Relaxed point defects in Zr11VO24 (P1)

Each is one defect in a periodic cell, named by the atoms that it adds and removes. Nearby atoms may have rearranged, and its site needn't be the most stable one. Unless it was free, the lattice is the bulk crystal's, which may come from another functional.

One Zr vacancy (O72V3Zr32, net moment 1 μB), relaxed in r2SCAN+U:
107
Lattice="-3.358 -5.7891 -9.4635 -7.103 -0.7808 9.4647 -17.1469 5.6703 9.4326" pbc="T T T"
Zr -5.128 -5.344 -6.545
O -3.68 -3.88 -5.929
O -8.245 -4.453 -4.691
Zr -10.189 -4.208 -3.802
O -13.938 -2.213 -3.434
O -7.065 -2.137 -3.436
Zr -6.899 -4.141 -3.137
O -11.737 -3.318 -2.65
O -4.861 -3.212 -2.667
O -8.84 -3.828 -2.271
O -12.459 -1.227 -1.293
O -5.572 -1.091 -1.264
O -6.589 -4.335 -1.037
O -17.04 -1.76 -0.498
O -3.121 -1.846 -0.521
O -10.054 -1.719 -0.457
Zr -12.016 -3.098 -0.415
Zr -5.152 -2.941 -0.43
Zr -8.642 -3.776 -0.253
O -10.524 -4.337 -0.192
Zr -13.633 -0.114 -0.079
O -14.083 -2.333 0.391
O -7.219 -2.243 0.382
O -15.659 0.124 0.786
O -2.137 0.247 0.85
O -8.882 0.284 0.777
O -11.82 -2.669 1.583
O -15.804 -3.494 1.978
O -8.946 -3.505 1.957
O -13.475 -0.259 2.055
O -6.709 -0.255 2.106
O -20.34 -0.396 2.308
Zr -13.744 -2.542 2.505
Zr -6.922 -2.523 2.479
O -13.588 -4.541 2.726
Zr -18.829 0.94 2.676
Zr -5.096 1.08 2.737
O -10.567 -0.486 2.841
Zr -11.919 1.054 2.78
O -17.406 -0.534 2.863
O -3.756 -0.456 2.908
Zr -15.464 0.406 2.912
Zr -8.646 0.46 2.933
Zr -10.47 -2.509 3.131
Zr -17.304 -2.538 3.168
O -13.947 1.778 3.568
O -7.094 1.816 3.557
O -15.241 -1.588 3.674
O -8.433 -1.578 3.657
O -12.393 -2.212 4.05
O -19.224 -2.362 4.067
O -18.589 1.244 4.688
O -11.742 1.275 4.777
O -22.586 0.528 5.092
O -15.766 0.578 5.099
O -8.935 0.631 5.081
O -17.04 -2.735 5.31
O -10.205 -2.71 5.265
Zr -20.527 1.494 5.601
Zr -13.703 1.556 5.68
Zr -8.697 -1.355 5.844
O -6.737 -0.413 5.844
Zr -22.368 -1.444 5.914
Zr -15.52 -1.393 5.91
O -20.398 -0.504 5.898
O -13.56 -0.432 5.945
O -17.393 3.564 6.043
Zr -19.047 -2.055 6.105
Zr -12.172 -1.972 6.109
Zr -17.24 1.547 6.286
Zr -10.397 1.572 6.345
O -10.596 -0.652 6.793
O -15.209 2.487 6.793
O -24.387 -0.7 6.867
O -17.525 -0.679 6.851
O -19.18 1.817 7.144
O -12.33 1.887 7.226
O -22.198 -0.998 7.921
O -8.383 -1.012 7.933
O -15.354 -0.933 7.93
O -15.922 4.642 8.166
O -16.963 1.339 8.373
O -10.125 1.269 8.487
V -9.803 -0.904 8.786
V -17.019 -0.836 8.849
V -23.904 -0.84 8.894
Zr -15.582 2.776 9.077
O -20.883 1.169 9.217
O -14.102 1.271 9.202
Zr -18.92 1.988 9.16
Zr -12.112 1.96 9.256
Zr -13.897 -0.8 9.449
O -18.608 -0.083 9.72
O -25.239 -0.078 9.801
O -17.481 3.271 9.87
O -11.987 0.058 9.975
O -22.107 3.006 11.004
O -15.248 3.003 11.068
O -19.303 2.189 11.389
Zr -17.221 3.263 11.929
O -23.884 1.144 12.125
O -17.083 1.198 12.195
Zr -20.778 3.204 12.591
O -18.787 4.094 13.12
O -22.726 3.418 13.47
O -20.549 3.024 14.752
Zr -22.514 3.727 15.518

One O vacancy (O71V3Zr33, net moment 5 μB), relaxed in r2SCAN+U:
107
Lattice="-3.358 -5.7891 -9.4635 -7.103 -0.7808 9.4647 -17.1469 5.6703 9.4326" pbc="T T T"
Zr -5.179 -5.339 -6.598
O -3.616 -3.949 -5.939
O -8.285 -4.409 -4.711
Zr -10.241 -4.201 -3.831
O -7.045 -2.146 -3.332
Zr -6.948 -4.189 -3.169
O -11.738 -3.271 -2.657
O -4.88 -3.26 -2.595
O -8.902 -3.879 -2.27
O -12.456 -1.162 -1.291
O -6.739 -4.426 -1.019
O -5.046 -1.133 -1.029
O -10.06 -1.915 -0.463
Zr -5.262 -3.133 -0.425
Zr -12.067 -2.996 -0.429
O -16.882 -2.102 -0.423
O -10.672 -4.563 -0.296
Zr -8.692 -3.74 -0.257
Zr -6.73 -0.062 0.012
Zr -0.099 -0.035 -0.037
O -7.164 -2.288 0.333
O -14.018 -2.309 0.396
O -15.683 0.188 0.82
O -8.762 0.155 0.836
O -2.081 0.16 0.848
O -11.793 -2.749 1.587
O -8.97 -3.441 1.938
O -15.78 -3.463 1.987
O -20.346 -0.371 2.048
O -13.48 -0.314 2.073
O -6.611 -0.291 2.103
Zr -13.747 -2.538 2.502
Zr -6.902 -2.496 2.493
O -13.592 -4.538 2.75
Zr -18.785 1.008 2.685
Zr -11.945 1.022 2.711
Zr -5.092 1.114 2.72
Zr -15.484 0.393 2.828
O -17.43 -0.525 2.871
O -10.584 -0.503 2.89
O -3.772 -0.45 2.923
Zr -8.635 0.425 2.882
Zr -17.296 -2.525 3.148
Zr -10.458 -2.506 3.15
O -13.96 1.779 3.488
O -7.112 1.809 3.503
O -15.239 -1.584 3.681
O -8.415 -1.573 3.653
O -19.245 -2.297 4.04
O -12.395 -2.265 4.069
O -11.769 1.319 4.705
O -18.577 1.24 4.75
O -22.571 0.566 5.083
O -15.73 0.59 5.123
O -8.906 0.642 5.092
O -17.047 -2.755 5.268
O -10.211 -2.731 5.296
Zr -20.514 1.492 5.621
Zr -13.709 1.542 5.623
Zr -22.382 -1.423 5.896
Zr -15.519 -1.391 5.898
Zr -8.704 -1.349 5.928
O -20.399 -0.483 5.928
O -21.034 -2.972 5.981
O -13.536 -0.46 5.984
O -6.759 -0.406 5.97
O -17.385 3.548 6.003
Zr -19.039 -2.032 6.098
Zr -12.173 -2.004 6.098
Zr -17.221 1.544 6.307
Zr -10.421 1.601 6.268
O -24.379 -0.677 6.665
O -10.707 -0.56 6.666
O -17.469 -0.708 6.798
O -15.205 2.495 6.802
O -12.357 1.846 7.161
O -19.154 1.852 7.228
O -22.235 -1.131 7.897
O -15.258 -1.103 7.948
O -8.651 -1.232 7.967
O -15.751 4.706 8.226
O -16.885 1.233 8.431
O -10.171 1.385 8.424
V -24.081 -0.892 8.749
V -16.933 -0.973 8.806
V -10.406 -0.6 8.755
Zr -15.417 2.765 9.042
O -20.843 1.228 9.195
O -14.105 1.156 9.201
Zr -18.762 1.783 9.222
Zr -12.201 2.138 9.182
Zr -20.858 -0.888 9.395
O -17.462 3.376 9.79
O -18.655 -0.118 9.877
O -25.631 -0.003 9.938
O -11.926 0.136 9.966
O -22.066 2.978 10.976
O -15.277 2.987 11.069
O -19.265 2.22 11.339
Zr -17.211 3.198 11.946
O -23.929 1.179 12.177
O -17.085 1.185 12.153
Zr -20.766 3.202 12.583
O -18.752 4.123 13.079
O -22.712 3.445 13.463
O -20.538 2.985 14.716
Zr -22.518 3.715 15.526
